Relaxed structures: In0.9375Ga0.0625As/GaSb on In0.875Al0.125As(001)

Each layer is strained to the substrate's lattice, and an alloy is one quasirandom cell.

A superlattice of the two layers (As24Ga25In23Sb24), relaxed in r2SCAN:
96
Lattice="8.5334 0 0 0 8.5334 0 0 0 36.7914" pbc="T T T"
In 0.002 0.004 0.753
In 4.265 0.004 0.753
In 0.002 4.263 0.753
In 4.265 4.263 0.753
As 2.133 0.013 2.293
As 6.4 0.005 2.28
As 2.133 4.254 2.293
As 6.4 4.261 2.28
In 6.4 2.133 3.824
In 2.133 6.4 3.808
In 6.4 6.4 3.805
In 2.133 2.133 3.856
As 4.269 6.4 5.332
As 8.531 6.4 5.332
As 4.287 2.133 5.379
As 8.513 2.133 5.379
In 4.291 4.289 6.889
In 8.509 4.289 6.889
In 4.291 8.511 6.889
In 8.509 8.511 6.889
As 2.133 0 8.377
As 2.133 4.267 8.377
As 6.4 4.366 8.469
As 6.4 8.434 8.469
In 2.133 2.133 9.9
In 6.4 2.133 9.899
In 2.133 6.4 9.899
Ga 6.4 6.4 9.895
As 4.368 6.4 11.325
As 8.432 6.4 11.325
As 4.268 2.133 11.42
As 8.532 2.133 11.42
In 4.289 4.292 12.908
In 8.511 4.292 12.908
In 4.289 8.508 12.908
In 8.511 8.508 12.908
As 2.133 4.289 14.418
As 2.133 8.511 14.418
As 6.4 4.271 14.466
As 6.4 8.529 14.466
In 2.133 2.133 15.939
In 6.4 2.133 15.986
In 2.133 6.4 15.978
In 6.4 6.4 15.997
As 0.012 2.133 17.515
As 4.254 2.133 17.515
As 0.005 6.4 17.532
As 4.261 6.4 17.532
Ga 0.005 0.004 18.848
Ga 4.262 0.004 18.847
Ga 0.005 4.263 18.847
Ga 4.262 4.263 18.848
Sb 2.133 0.002 20.391
Sb 6.4 0.003 20.381
Sb 2.133 4.265 20.391
Sb 6.4 4.264 20.381
Ga 2.133 2.133 21.925
Ga 6.4 2.133 21.92
Ga 2.133 6.4 21.923
Ga 6.4 6.4 21.916
Sb 4.268 2.133 23.464
Sb 8.532 2.133 23.464
Sb 4.268 6.4 23.461
Sb 8.532 6.4 23.461
Ga 4.268 0 25.003
Ga 8.533 0 25.003
Ga -0.001 4.267 25.003
Ga 4.268 4.267 25.003
Sb 2.133 0 26.542
Sb 6.4 0 26.544
Sb 2.133 4.267 26.542
Sb 6.4 4.267 26.544
Ga 2.133 2.133 28.083
Ga 6.4 2.133 28.084
Ga 2.133 6.4 28.083
Ga 6.4 6.4 28.084
Sb 0 2.133 29.623
Sb 4.267 2.133 29.623
Sb 0 6.4 29.623
Sb 4.267 6.4 29.623
Ga -0.001 0 31.163
Ga 4.267 0 31.163
Ga -0.001 4.267 31.163
Ga 4.267 4.267 31.163
Sb 2.133 0 32.702
Sb 6.4 -0.001 32.704
Sb 2.133 4.267 32.702
Sb 6.4 4.267 32.704
Ga 2.133 2.133 34.245
Ga 6.4 2.133 34.248
Ga 2.133 6.4 34.245
Ga 6.4 6.4 34.25
Sb 0.001 2.133 35.77
Sb 4.265 2.133 35.77
Sb 0.003 6.4 35.776
Sb 4.264 6.4 35.776
